Relaxed structures from a DFT study of these cases:
- a 2-atom Al cluster on bare GaN(10-10)
- a single Al adatom on bare GaN(10-10)
- a 3-atom Al cluster on bare GaN(10-10)
- a 4-atom Al cluster on bare GaN(10-10)
- a 5-atom Al cluster on bare GaN(10-10)
- a 6-atom Al cluster on bare GaN(10-10)

They can include metastable forms and reference structures, such as a clean host or a free molecule. Learned potentials proposed many of the starting structures, and made any amorphous part.

A slab (Al3Ga48N48, net moment 1 μB), relaxed in r2SCAN+rVV10 with the first 48 atoms held:
99
Lattice="10.8451 0 0 -4.9375 9.0948 0 0 0 27.6" pbc="T T F"
N 8.517 0.959 2
N 0.464 2.475 2
N 3.256 3.991 2
N 6.048 5.507 2
N -2.005 7.022 2
N 0.787 8.538 2
Ga 1.319 0.9 2.248
Ga 4.111 2.416 2.248
Ga 6.903 3.932 2.248
Ga -1.15 5.448 2.248
Ga 1.642 6.964 2.248
Ga 4.434 8.479 2.248
Ga 6.825 0.746 2.797
Ga -1.228 2.262 2.797
Ga 1.564 3.778 2.797
Ga 4.356 5.293 2.797
Ga -3.697 6.809 2.797
Ga -0.904 8.325 2.797
N 3.105 0.939 2.882
N 5.898 2.455 2.882
N -2.156 3.97 2.882
N 0.637 5.486 2.882
N 3.429 7.002 2.882
N -4.624 8.518 2.882
N 7.118 0.207 4.729
N -0.935 1.723 4.729
N 1.857 3.238 4.729
N 4.649 4.754 4.729
N -3.404 6.27 4.729
N -0.612 7.786 4.729
Ga -0.011 0.02 4.779
Ga 2.781 1.536 4.779
Ga 5.573 3.052 4.779
Ga -2.48 4.567 4.779
Ga 0.312 6.083 4.779
Ga 3.105 7.599 4.779
N 1.699 0.199 5.649
Ga 8.215 1.514 5.622
N 4.491 1.715 5.649
Ga 0.162 3.03 5.622
N 7.284 3.231 5.649
Ga 2.955 4.546 5.622
N -0.77 4.747 5.649
Ga 5.747 6.062 5.622
N 2.023 6.263 5.649
Ga -2.306 7.578 5.622
N 4.815 7.778 5.649
Ga 0.486 9.093 5.622
Ga 1.389 0.752 7.514
N 8.506 0.963 7.48
Ga 4.198 2.255 7.518
N 0.444 2.463 7.476
Ga 6.989 3.792 7.514
N 3.262 3.979 7.48
Ga -1.095 5.316 7.487
N 6.069 5.516 7.476
Ga 1.706 6.845 7.473
N -2.002 7.034 7.48
Ga 4.515 8.361 7.487
N 0.782 8.548 7.486
Ga 1.556 3.761 8.328
Ga 4.375 5.292 8.328
Ga 6.803 0.793 8.411
N 3.075 0.972 8.407
Ga 9.574 2.282 8.394
N 5.886 2.499 8.407
N -2.154 4.017 8.427
N 0.638 5.481 8.362
Ga -3.69 6.856 8.394
N 3.433 6.998 8.362
Ga -0.933 8.369 8.411
N 6.181 8.542 8.427
Ga 0.313 6.098 10.149
Ga 3.093 7.607 10.149
N 7.146 0.202 10.231
N -0.924 1.742 10.248
N 7.419 6.272 10.248
N -0.623 7.76 10.231
Ga 0.049 0.052 10.321
N 1.865 3.199 10.254
Ga 8.307 4.535 10.321
N 4.678 4.726 10.254
Ga 2.824 1.421 10.364
Ga 5.647 2.953 10.364
Ga 2.915 4.619 10.836
Ga 0.09 3.163 10.89
Ga 5.676 6.195 10.89
Ga 5.405 0.032 11.137
N 4.518 1.667 11.118
N 2.035 6.239 11.083
N 1.688 0.173 11.173
N 7.312 3.226 11.172
N -0.758 4.809 11.22
N 4.756 7.803 11.22
Ga 8.215 1.592 11.345
Ga -2.371 7.62 11.345
Al -0.875 6.101 12.658
Al 3.737 8.604 12.658
Al 1.605 7.032 12.806

A slab (Al3Ga48N48, net moment 1 μB), relaxed in r2SCAN+rVV10 with the first 48 atoms held:
99
Lattice="10.8451 0 0 -4.9375 9.0948 0 0 0 27.6" pbc="T T F"
N 8.517 0.959 2
N 0.464 2.475 2
N 3.256 3.991 2
N 6.048 5.507 2
N -2.005 7.022 2
N 0.787 8.538 2
Ga 1.319 0.9 2.248
Ga 4.111 2.416 2.248
Ga 6.903 3.932 2.248
Ga -1.15 5.448 2.248
Ga 1.642 6.964 2.248
Ga 4.434 8.479 2.248
Ga 6.825 0.746 2.797
Ga -1.228 2.262 2.797
Ga 1.564 3.778 2.797
Ga 4.356 5.293 2.797
Ga -3.697 6.809 2.797
Ga -0.904 8.325 2.797
N 3.105 0.939 2.882
N 5.898 2.455 2.882
N -2.156 3.97 2.882
N 0.637 5.486 2.882
N 3.429 7.002 2.882
N -4.624 8.518 2.882
N 7.118 0.207 4.729
N -0.935 1.723 4.729
N 1.857 3.238 4.729
N 4.649 4.754 4.729
N -3.404 6.27 4.729
N -0.612 7.786 4.729
Ga -0.011 0.02 4.779
Ga 2.781 1.536 4.779
Ga 5.573 3.052 4.779
Ga -2.48 4.567 4.779
Ga 0.312 6.083 4.779
Ga 3.105 7.599 4.779
N 1.699 0.199 5.649
Ga 8.215 1.514 5.622
N 4.491 1.715 5.649
Ga 0.162 3.03 5.622
N 7.284 3.231 5.649
Ga 2.955 4.546 5.622
N -0.77 4.747 5.649
Ga 5.747 6.062 5.622
N 2.023 6.263 5.649
Ga -2.306 7.578 5.622
N 4.815 7.778 5.649
Ga 0.486 9.093 5.622
Ga 1.386 0.76 7.513
N 8.519 0.964 7.481
Ga 4.195 2.261 7.518
N 0.45 2.473 7.487
Ga 6.984 3.799 7.513
N 3.262 3.979 7.476
Ga -1.097 5.304 7.483
N 6.057 5.517 7.487
Ga 1.708 6.842 7.468
N -2.01 7.023 7.481
Ga 4.526 8.357 7.483
N 0.781 8.55 7.489
N 0.631 5.481 8.338
N 3.437 7.004 8.338
Ga 6.819 0.808 8.382
N 3.073 0.974 8.41
Ga 9.583 2.284 8.404
N 5.886 2.501 8.411
Ga 1.577 3.773 8.364
N -2.159 4.012 8.43
Ga 4.354 5.281 8.363
Ga -3.697 6.85 8.404
Ga -0.953 8.364 8.381
N 6.187 8.543 8.429
Ga 0.33 6.084 10.119
Ga 3.095 7.585 10.119
N 7.15 0.195 10.229
N -0.619 7.752 10.229
Ga 0.053 0.043 10.325
N -0.929 1.733 10.27
N 1.877 3.23 10.266
Ga 8.31 4.526 10.326
N 4.645 4.733 10.266
N 7.429 6.271 10.27
Ga 2.782 1.458 10.364
Ga 5.638 3.009 10.364
Ga 5.355 0.125 10.844
Ga 0.109 3.154 10.892
Ga 5.673 6.174 10.892
N 2.018 6.27 10.993
N 4.499 1.701 11.106
N 1.697 0.167 11.179
N 7.312 3.215 11.18
Ga 2.944 4.566 11.162
N -0.754 4.803 11.199
N 4.76 7.796 11.198
Ga 8.207 1.573 11.358
Ga -2.351 7.618 11.358
Al -0.793 6.055 12.648
Al 3.731 8.511 12.649
Al 1.883 6.519 12.875

A slab (Al3Ga48N48, net moment 1 μB), relaxed in r2SCAN+rVV10 with the first 48 atoms held:
99
Lattice="10.8451 0 0 -4.9375 9.0948 0 0 0 27.6" pbc="T T F"
N 8.517 0.959 2
N 0.464 2.475 2
N 3.256 3.991 2
N 6.048 5.507 2
N -2.005 7.022 2
N 0.787 8.538 2
Ga 1.319 0.9 2.248
Ga 4.111 2.416 2.248
Ga 6.903 3.932 2.248
Ga -1.15 5.448 2.248
Ga 1.642 6.964 2.248
Ga 4.434 8.479 2.248
Ga 6.825 0.746 2.797
Ga -1.228 2.262 2.797
Ga 1.564 3.778 2.797
Ga 4.356 5.293 2.797
Ga -3.697 6.809 2.797
Ga -0.904 8.325 2.797
N 3.105 0.939 2.882
N 5.898 2.455 2.882
N -2.156 3.97 2.882
N 0.637 5.486 2.882
N 3.429 7.002 2.882
N -4.624 8.518 2.882
N 7.118 0.207 4.729
N -0.935 1.723 4.729
N 1.857 3.238 4.729
N 4.649 4.754 4.729
N -3.404 6.27 4.729
N -0.612 7.786 4.729
Ga -0.011 0.02 4.779
Ga 2.781 1.536 4.779
Ga 5.573 3.052 4.779
Ga -2.48 4.567 4.779
Ga 0.312 6.083 4.779
Ga 3.105 7.599 4.779
N 1.699 0.199 5.649
Ga 8.215 1.514 5.622
N 4.491 1.715 5.649
Ga 0.162 3.03 5.622
N 7.284 3.231 5.649
Ga 2.955 4.546 5.622
N -0.77 4.747 5.649
Ga 5.747 6.062 5.622
N 2.023 6.263 5.649
Ga -2.306 7.578 5.622
N 4.815 7.778 5.649
Ga 0.486 9.093 5.622
Ga 1.382 0.772 7.485
N 8.532 0.973 7.496
Ga 4.183 2.295 7.489
N 0.469 2.481 7.473
Ga 6.979 3.787 7.513
N 3.25 3.993 7.468
Ga -1.072 5.292 7.511
N 6.034 5.497 7.483
Ga 1.726 6.815 7.509
N -2.007 7.014 7.481
Ga 4.506 8.34 7.505
N 0.798 8.54 7.481
Ga 7.129 6.816 8.342
Ga -0.901 8.325 8.334
Ga 6.825 0.772 8.355
N 3.106 0.938 8.385
Ga -1.21 2.315 8.406
N 5.865 2.463 8.422
Ga 1.54 3.828 8.393
N 8.666 3.995 8.41
Ga 4.308 5.316 8.384
N 0.613 5.53 8.392
N 3.415 7.04 8.405
N -4.619 8.541 8.4
Ga 2.736 1.551 10.17
N 1.869 3.24 10.185
N 4.648 4.738 10.24
N 7.118 0.19 10.271
N -0.896 1.722 10.278
Ga 5.612 3.079 10.297
Ga 0.364 5.983 10.343
N 7.457 6.226 10.251
Ga 3.103 7.529 10.347
N -0.594 7.769 10.256
Ga 5.839 9.081 10.262
Ga -2.411 4.503 10.356
Ga 5.358 0.117 10.901
Ga 8.17 1.658 10.895
Ga 5.657 6.189 10.872
Ga -2.359 7.648 10.866
N 7.275 3.219 11.149
N -0.746 4.717 11.143
N 2.026 6.249 11.141
N 4.817 7.778 11.132
N 1.696 0.174 11.156
N 4.451 1.732 11.228
Ga 0.215 3.104 11.311
Ga 2.904 4.611 11.253
Al 3.509 2.543 12.671
Al 1.329 1.002 12.831
Al 1.354 3.339 14.016

A slab (Al3Ga48N48, net moment 1 μB), relaxed in PBEsol with the first 48 atoms held:
99
Lattice="10.8451 0 0 -4.9375 9.0948 0 0 0 27.6" pbc="T T F"
N 8.517 0.959 2
N 0.464 2.475 2
N 3.256 3.991 2
N 6.048 5.507 2
N -2.005 7.022 2
N 0.787 8.538 2
Ga 1.319 0.9 2.248
Ga 4.111 2.416 2.248
Ga 6.903 3.932 2.248
Ga -1.15 5.448 2.248
Ga 1.642 6.964 2.248
Ga 4.434 8.479 2.248
Ga 6.825 0.746 2.797
Ga -1.228 2.262 2.797
Ga 1.564 3.778 2.797
Ga 4.356 5.293 2.797
Ga -3.697 6.809 2.797
Ga -0.904 8.325 2.797
N 3.105 0.939 2.882
N 5.898 2.455 2.882
N -2.156 3.97 2.882
N 0.637 5.486 2.882
N 3.429 7.002 2.882
N -4.624 8.518 2.882
N 7.118 0.207 4.729
N -0.935 1.723 4.729
N 1.857 3.238 4.729
N 4.649 4.754 4.729
N -3.404 6.27 4.729
N -0.612 7.786 4.729
Ga -0.011 0.02 4.779
Ga 2.781 1.536 4.779
Ga 5.573 3.052 4.779
Ga -2.48 4.567 4.779
Ga 0.312 6.083 4.779
Ga 3.105 7.599 4.779
N 1.699 0.199 5.649
Ga 8.215 1.514 5.622
N 4.491 1.715 5.649
Ga 0.162 3.03 5.622
N 7.284 3.231 5.649
Ga 2.955 4.546 5.622
N -0.77 4.747 5.649
Ga 5.747 6.062 5.622
N 2.023 6.263 5.649
Ga -2.306 7.578 5.622
N 4.815 7.778 5.649
Ga 0.486 9.093 5.622
Ga 1.389 0.752 7.517
N 8.506 0.964 7.485
Ga 4.198 2.255 7.521
N 0.444 2.463 7.48
Ga 6.989 3.792 7.517
N 3.262 3.98 7.484
Ga -1.095 5.315 7.491
N 6.068 5.517 7.48
Ga 1.707 6.845 7.478
N -2.003 7.034 7.485
Ga 4.516 8.361 7.491
N 0.782 8.548 7.489
Ga 1.556 3.761 8.337
Ga 4.374 5.292 8.337
Ga 6.803 0.792 8.418
N 3.075 0.973 8.415
Ga 9.576 2.283 8.402
N 5.885 2.498 8.415
N -2.155 4.017 8.436
N 0.636 5.482 8.373
Ga -3.692 6.855 8.402
N 3.432 7 8.373
Ga -0.931 8.368 8.418
N 6.181 8.543 8.436
N 7.145 0.206 10.242
Ga 0.31 6.097 10.165
Ga 3.095 7.609 10.165
N -0.626 7.762 10.242
Ga 0.049 0.051 10.333
N -0.927 1.74 10.26
N 1.868 3.193 10.265
Ga 8.307 4.534 10.333
N 4.681 4.72 10.265
N 7.422 6.273 10.26
Ga 2.825 1.419 10.372
Ga 5.648 2.951 10.372
Ga 2.914 4.62 10.845
Ga 0.09 3.163 10.9
Ga 5.675 6.195 10.9
N 4.518 1.667 11.134
N 2.035 6.239 11.099
Ga 5.406 0.03 11.156
N 1.684 0.184 11.199
N 7.304 3.235 11.199
N -0.761 4.806 11.238
N 4.76 7.804 11.238
Ga -2.376 7.627 11.35
Ga 8.212 1.599 11.35
Al -0.882 6.118 12.667
Al 3.726 8.619 12.667
Al 1.584 7.071 12.806

A slab (Al3Ga48N48, net moment 1 μB), relaxed in rev-vdW-DF2 with the first 48 atoms held:
99
Lattice="10.8451 0 0 -4.9375 9.0948 0 0 0 27.6" pbc="T T F"
N 8.517 0.959 2
N 0.464 2.475 2
N 3.256 3.991 2
N 6.048 5.507 2
N -2.005 7.022 2
N 0.787 8.538 2
Ga 1.319 0.9 2.248
Ga 4.111 2.416 2.248
Ga 6.903 3.932 2.248
Ga -1.15 5.448 2.248
Ga 1.642 6.964 2.248
Ga 4.434 8.479 2.248
Ga 6.825 0.746 2.797
Ga -1.228 2.262 2.797
Ga 1.564 3.778 2.797
Ga 4.356 5.293 2.797
Ga -3.697 6.809 2.797
Ga -0.904 8.325 2.797
N 3.105 0.939 2.882
N 5.898 2.455 2.882
N -2.156 3.97 2.882
N 0.637 5.486 2.882
N 3.429 7.002 2.882
N -4.624 8.518 2.882
N 7.118 0.207 4.729
N -0.935 1.723 4.729
N 1.857 3.238 4.729
N 4.649 4.754 4.729
N -3.404 6.27 4.729
N -0.612 7.786 4.729
Ga -0.011 0.02 4.779
Ga 2.781 1.536 4.779
Ga 5.573 3.052 4.779
Ga -2.48 4.567 4.779
Ga 0.312 6.083 4.779
Ga 3.105 7.599 4.779
N 1.699 0.199 5.649
Ga 8.215 1.514 5.622
N 4.491 1.715 5.649
Ga 0.162 3.03 5.622
N 7.284 3.231 5.649
Ga 2.955 4.546 5.622
N -0.77 4.747 5.649
Ga 5.747 6.062 5.622
N 2.023 6.263 5.649
Ga -2.306 7.578 5.622
N 4.815 7.778 5.649
Ga 0.486 9.093 5.622
Ga 1.392 0.748 7.535
N 8.505 0.963 7.499
Ga 4.2 2.251 7.54
N 0.444 2.463 7.494
Ga 6.991 3.788 7.535
N 3.262 3.98 7.496
Ga -1.092 5.312 7.51
N 6.069 5.517 7.494
Ga 1.709 6.841 7.498
N -2.002 7.034 7.499
Ga 4.517 8.356 7.51
N 0.781 8.549 7.505
Ga 9.579 2.276 8.434
Ga 1.558 3.759 8.37
Ga 4.375 5.288 8.37
N 0.637 5.483 8.412
Ga -3.688 6.849 8.434
N 3.431 7 8.412
Ga 6.806 0.786 8.455
N 3.075 0.972 8.454
N 5.886 2.498 8.453
N -2.154 4.015 8.47
Ga -0.928 8.363 8.455
N 6.183 8.541 8.47
Ga 0.31 6.092 10.219
Ga 3.099 7.605 10.219
N 7.147 0.208 10.295
N -0.934 1.734 10.305
N 1.868 3.195 10.307
N 4.68 4.722 10.307
N 7.431 6.275 10.305
N -0.629 7.762 10.295
Ga 0.05 0.042 10.38
Ga 2.823 1.417 10.425
Ga 5.65 2.952 10.425
Ga 8.313 4.528 10.38
Ga 2.919 4.612 10.932
Ga 0.095 3.142 10.983
Ga 5.689 6.179 10.983
Ga 5.406 0.03 11.235
N 4.513 1.676 11.21
N 2.033 6.243 11.183
N 1.68 0.186 11.274
N 7.305 3.24 11.274
N -0.757 4.801 11.311
N 4.762 7.797 11.311
Ga 8.214 1.59 11.436
Ga -2.369 7.619 11.437
Al -0.887 6.078 12.772
Al 3.763 8.602 12.772
Al 1.587 7.064 12.901

A slab (Al3Ga48N48, net moment 1 μB), relaxed in PBEsol with the first 48 atoms held:
99
Lattice="10.8451 0 0 -4.9375 9.0948 0 0 0 27.6" pbc="T T F"
N 8.517 0.959 2
N 0.464 2.475 2
N 3.256 3.991 2
N 6.048 5.507 2
N -2.005 7.022 2
N 0.787 8.538 2
Ga 1.319 0.9 2.248
Ga 4.111 2.416 2.248
Ga 6.903 3.932 2.248
Ga -1.15 5.448 2.248
Ga 1.642 6.964 2.248
Ga 4.434 8.479 2.248
Ga 6.825 0.746 2.797
Ga -1.228 2.262 2.797
Ga 1.564 3.778 2.797
Ga 4.356 5.293 2.797
Ga -3.697 6.809 2.797
Ga -0.904 8.325 2.797
N 3.105 0.939 2.882
N 5.898 2.455 2.882
N -2.156 3.97 2.882
N 0.637 5.486 2.882
N 3.429 7.002 2.882
N -4.624 8.518 2.882
N 7.118 0.207 4.729
N -0.935 1.723 4.729
N 1.857 3.238 4.729
N 4.649 4.754 4.729
N -3.404 6.27 4.729
N -0.612 7.786 4.729
Ga -0.011 0.02 4.779
Ga 2.781 1.536 4.779
Ga 5.573 3.052 4.779
Ga -2.48 4.567 4.779
Ga 0.312 6.083 4.779
Ga 3.105 7.599 4.779
N 1.699 0.199 5.649
Ga 8.215 1.514 5.622
N 4.491 1.715 5.649
Ga 0.162 3.03 5.622
N 7.284 3.231 5.649
Ga 2.955 4.546 5.622
N -0.77 4.747 5.649
Ga 5.747 6.062 5.622
N 2.023 6.263 5.649
Ga -2.306 7.578 5.622
N 4.815 7.778 5.649
Ga 0.486 9.093 5.622
Ga 1.382 0.771 7.489
N 8.532 0.974 7.501
Ga 4.184 2.295 7.493
N 0.468 2.481 7.477
Ga 6.98 3.787 7.517
N 3.25 3.994 7.472
Ga -1.072 5.292 7.514
N 6.033 5.497 7.487
Ga 1.726 6.816 7.512
N -2.008 7.015 7.484
Ga 4.505 8.34 7.509
N 0.798 8.541 7.484
Ga -0.901 8.325 8.343
Ga 6.824 0.772 8.363
N 3.105 0.94 8.395
Ga -1.21 2.314 8.415
N 5.865 2.466 8.432
Ga 1.54 3.827 8.398
N 8.667 3.996 8.42
Ga 4.31 5.316 8.393
N 0.613 5.53 8.401
Ga 7.129 6.816 8.351
N 3.414 7.041 8.416
N -4.621 8.541 8.409
Ga 2.735 1.55 10.185
N 1.867 3.243 10.196
N 7.121 0.188 10.281
N -0.893 1.725 10.293
Ga 5.613 3.078 10.31
N 4.644 4.737 10.256
N 7.457 6.221 10.261
N -0.592 7.763 10.265
Ga 5.838 9.081 10.274
Ga -2.411 4.501 10.366
Ga 0.363 5.981 10.351
Ga 3.104 7.528 10.358
Ga 5.358 0.116 10.909
Ga 8.169 1.661 10.903
Ga 5.655 6.194 10.878
Ga -2.359 7.646 10.877
N 1.695 0.171 11.172
N 4.453 1.731 11.245
N 7.273 3.223 11.172
N -0.75 4.724 11.17
N 2.021 6.256 11.167
N 4.814 7.783 11.158
Ga 0.214 3.108 11.323
Ga 2.897 4.615 11.257
Al 3.491 2.544 12.678
Al 1.309 1.01 12.841
Al 1.339 3.35 14.018

A slab (Al3Ga48N48, net moment 1 μB), relaxed in rev-vdW-DF2 with the first 48 atoms held:
99
Lattice="10.8451 0 0 -4.9375 9.0948 0 0 0 27.6" pbc="T T F"
N 8.517 0.959 2
N 0.464 2.475 2
N 3.256 3.991 2
N 6.048 5.507 2
N -2.005 7.022 2
N 0.787 8.538 2
Ga 1.319 0.9 2.248
Ga 4.111 2.416 2.248
Ga 6.903 3.932 2.248
Ga -1.15 5.448 2.248
Ga 1.642 6.964 2.248
Ga 4.434 8.479 2.248
Ga 6.825 0.746 2.797
Ga -1.228 2.262 2.797
Ga 1.564 3.778 2.797
Ga 4.356 5.293 2.797
Ga -3.697 6.809 2.797
Ga -0.904 8.325 2.797
N 3.105 0.939 2.882
N 5.898 2.455 2.882
N -2.156 3.97 2.882
N 0.637 5.486 2.882
N 3.429 7.002 2.882
N -4.624 8.518 2.882
N 7.118 0.207 4.729
N -0.935 1.723 4.729
N 1.857 3.238 4.729
N 4.649 4.754 4.729
N -3.404 6.27 4.729
N -0.612 7.786 4.729
Ga -0.011 0.02 4.779
Ga 2.781 1.536 4.779
Ga 5.573 3.052 4.779
Ga -2.48 4.567 4.779
Ga 0.312 6.083 4.779
Ga 3.105 7.599 4.779
N 1.699 0.199 5.649
Ga 8.215 1.514 5.622
N 4.491 1.715 5.649
Ga 0.162 3.03 5.622
N 7.284 3.231 5.649
Ga 2.955 4.546 5.622
N -0.77 4.747 5.649
Ga 5.747 6.062 5.622
N 2.023 6.263 5.649
Ga -2.306 7.578 5.622
N 4.815 7.778 5.649
Ga 0.486 9.093 5.622
Ga 1.383 0.768 7.507
N 8.531 0.974 7.515
Ga 4.186 2.292 7.512
N 0.468 2.483 7.493
Ga 6.982 3.784 7.536
N 3.248 3.994 7.489
Ga -1.069 5.289 7.532
N 6.034 5.499 7.501
Ga 1.727 6.812 7.53
N -2.007 7.015 7.498
Ga 4.506 8.336 7.527
N 0.797 8.541 7.498
Ga 6.825 0.768 8.396
N 3.104 0.942 8.431
Ga -1.209 2.308 8.448
Ga 1.544 3.819 8.438
Ga 4.314 5.312 8.426
N 0.614 5.528 8.44
Ga 7.132 6.813 8.384
Ga -0.9 8.322 8.377
N -4.622 8.542 8.445
N 5.866 2.466 8.468
N 8.667 3.996 8.458
N 3.414 7.04 8.454
Ga 2.739 1.545 10.236
N 7.123 0.189 10.325
N -0.889 1.726 10.338
N 1.866 3.243 10.254
N 4.642 4.735 10.3
N 7.456 6.221 10.305
N -0.591 7.763 10.307
Ga 5.845 9.077 10.324
Ga 5.614 3.07 10.361
Ga -2.409 4.498 10.42
Ga 0.365 5.979 10.404
Ga 3.106 7.526 10.412
Ga 5.367 0.099 11.001
Ga 8.175 1.653 10.989
Ga 5.659 6.184 10.964
Ga -2.349 7.631 10.968
N 1.699 0.172 11.25
N -0.753 4.731 11.249
N 2.019 6.261 11.246
N 4.816 7.786 11.234
N 4.452 1.726 11.322
N 7.27 3.224 11.25
Ga 2.905 4.61 11.34
Ga 0.215 3.101 11.406
Al 3.512 2.534 12.777
Al 1.315 0.982 12.94
Al 1.328 3.349 14.144

A slab (Al4Ga48N48), relaxed in r2SCAN+rVV10 with the first 48 atoms held:
100
Lattice="10.8451 0 0 -4.9375 9.0948 0 0 0 27.6" pbc="T T F"
N 8.517 0.959 2
N 0.464 2.475 2
N 3.256 3.991 2
N 6.048 5.507 2
N -2.005 7.022 2
N 0.787 8.538 2
Ga 1.319 0.9 2.248
Ga 4.111 2.416 2.248
Ga 6.903 3.932 2.248
Ga -1.15 5.448 2.248
Ga 1.642 6.964 2.248
Ga 4.434 8.479 2.248
Ga 6.825 0.746 2.797
Ga -1.228 2.262 2.797
Ga 1.564 3.778 2.797
Ga 4.356 5.293 2.797
Ga -3.697 6.809 2.797
Ga -0.904 8.325 2.797
N 3.105 0.939 2.882
N 5.898 2.455 2.882
N -2.156 3.97 2.882
N 0.637 5.486 2.882
N 3.429 7.002 2.882
N -4.624 8.518 2.882
N 7.118 0.207 4.729
N -0.935 1.723 4.729
N 1.857 3.238 4.729
N 4.649 4.754 4.729
N -3.404 6.27 4.729
N -0.612 7.786 4.729
Ga -0.011 0.02 4.779
Ga 2.781 1.536 4.779
Ga 5.573 3.052 4.779
Ga -2.48 4.567 4.779
Ga 0.312 6.083 4.779
Ga 3.105 7.599 4.779
N 1.699 0.199 5.649
Ga 8.215 1.514 5.622
N 4.491 1.715 5.649
Ga 0.162 3.03 5.622
N 7.284 3.231 5.649
Ga 2.955 4.546 5.622
N -0.77 4.747 5.649
Ga 5.747 6.062 5.622
N 2.023 6.263 5.649
Ga -2.306 7.578 5.622
N 4.815 7.778 5.649
Ga 0.486 9.093 5.622
Ga 1.392 0.758 7.492
N 8.502 0.956 7.494
Ga 4.191 2.277 7.492
N 0.46 2.472 7.482
Ga 6.98 3.794 7.504
N 3.26 3.992 7.482
Ga -1.078 5.311 7.507
N 6.059 5.517 7.494
Ga 1.718 6.829 7.507
N -2.002 7.026 7.471
Ga 4.508 8.34 7.504
N 0.783 8.538 7.472
Ga 9.587 2.297 8.35
Ga 1.542 3.818 8.342
Ga 4.343 5.339 8.348
Ga 6.786 0.743 8.4
N 3.095 0.957 8.387
N 5.879 2.469 8.394
N 8.667 4 8.407
N 0.622 5.512 8.387
Ga -3.672 6.841 8.399
N 3.416 7.037 8.407
Ga -0.908 8.332 8.398
N -4.627 8.541 8.395
Ga 2.811 1.48 10.218
N 1.883 3.19 10.234
N 4.668 4.73 10.247
N -0.615 7.794 10.207
N 7.099 0.179 10.286
N 9.92 1.692 10.25
Ga 5.623 3.034 10.26
Ga 8.374 4.543 10.344
Ga 0.312 6.084 10.306
N -3.37 6.271 10.284
Ga 3.12 7.578 10.345
Ga 5.885 9.062 10.262
Ga 8.129 1.641 10.886
Ga 0.092 3.17 10.883
Ga 2.876 4.683 10.878
Ga 5.689 6.203 10.884
N 1.667 0.206 11.132
N 4.501 1.747 11.13
N 7.273 3.224 11.145
N -0.76 4.744 11.1
N 2.019 6.253 11.101
N 4.826 7.783 11.146
Ga -2.227 7.503 11.305
Ga 0.502 8.989 11.305
Al 1.743 0.569 12.926
Al 4.169 1.867 12.927
Al -0.901 8.303 13.366
Al 3.02 1.1 15.045

A slab (Al4Ga48N48), relaxed in r2SCAN+rVV10 with the first 48 atoms held:
100
Lattice="10.8451 0 0 -4.9375 9.0948 0 0 0 27.6" pbc="T T F"
N 8.517 0.959 2
N 0.464 2.475 2
N 3.256 3.991 2
N 6.048 5.507 2
N -2.005 7.022 2
N 0.787 8.538 2
Ga 1.319 0.9 2.248
Ga 4.111 2.416 2.248
Ga 6.903 3.932 2.248
Ga -1.15 5.448 2.248
Ga 1.642 6.964 2.248
Ga 4.434 8.479 2.248
Ga 6.825 0.746 2.797
Ga -1.228 2.262 2.797
Ga 1.564 3.778 2.797
Ga 4.356 5.293 2.797
Ga -3.697 6.809 2.797
Ga -0.904 8.325 2.797
N 3.105 0.939 2.882
N 5.898 2.455 2.882
N -2.156 3.97 2.882
N 0.637 5.486 2.882
N 3.429 7.002 2.882
N -4.624 8.518 2.882
N 7.118 0.207 4.729
N -0.935 1.723 4.729
N 1.857 3.238 4.729
N 4.649 4.754 4.729
N -3.404 6.27 4.729
N -0.612 7.786 4.729
Ga -0.011 0.02 4.779
Ga 2.781 1.536 4.779
Ga 5.573 3.052 4.779
Ga -2.48 4.567 4.779
Ga 0.312 6.083 4.779
Ga 3.105 7.599 4.779
N 1.699 0.199 5.649
Ga 8.215 1.514 5.622
N 4.491 1.715 5.649
Ga 0.162 3.03 5.622
N 7.284 3.231 5.649
Ga 2.955 4.546 5.622
N -0.77 4.747 5.649
Ga 5.747 6.062 5.622
N 2.023 6.263 5.649
Ga -2.306 7.578 5.622
N 4.815 7.778 5.649
Ga 0.486 9.093 5.622
Ga 1.389 0.782 7.475
N 8.504 0.967 7.483
Ga 4.187 2.288 7.491
N 0.465 2.49 7.483
Ga 6.977 3.776 7.523
N 3.239 3.985 7.474
Ga -1.06 5.301 7.523
N 6.036 5.493 7.479
Ga 1.708 6.829 7.49
N -1.987 7.025 7.479
Ga 4.495 8.356 7.474
N 0.801 8.549 7.474
Ga -3.692 6.801 8.32
Ga 6.798 0.787 8.42
N 3.099 0.945 8.377
Ga -1.252 2.306 8.389
N 5.848 2.482 8.438
Ga 1.544 3.822 8.42
N -2.175 4.008 8.408
Ga 4.326 5.277 8.379
N 0.64 5.542 8.438
N 3.427 7.011 8.377
Ga -0.874 8.341 8.38
N -4.624 8.516 8.354
Ga 10.827 0.031 10.152
N 7.079 0.191 10.244
Ga 2.787 1.54 10.173
N -0.928 1.71 10.209
N 1.891 3.263 10.244
N -3.378 6.222 10.247
Ga 3.097 7.596 10.173
N 4.635 4.741 10.252
N -0.594 7.79 10.252
Ga 5.599 3.011 10.357
Ga -2.42 4.459 10.365
Ga 0.332 6.039 10.357
Ga 5.695 6.145 10.841
Ga -2.348 7.668 10.842
N 1.677 0.183 11.104
N 7.287 3.178 11.142
N -0.726 4.713 11.142
N 4.84 7.787 11.103
Ga 8.185 1.542 11.167
Ga 0.158 3.069 11.173
N 4.395 1.729 11.279
N 2.063 6.35 11.279
Ga 5.369 0.016 11.372
Ga 2.969 4.602 11.369
Al 3.316 2.496 12.677
Al 2.01 7.67 12.679
Al 1.072 0.926 12.797
Al 4.546 8.691 12.801
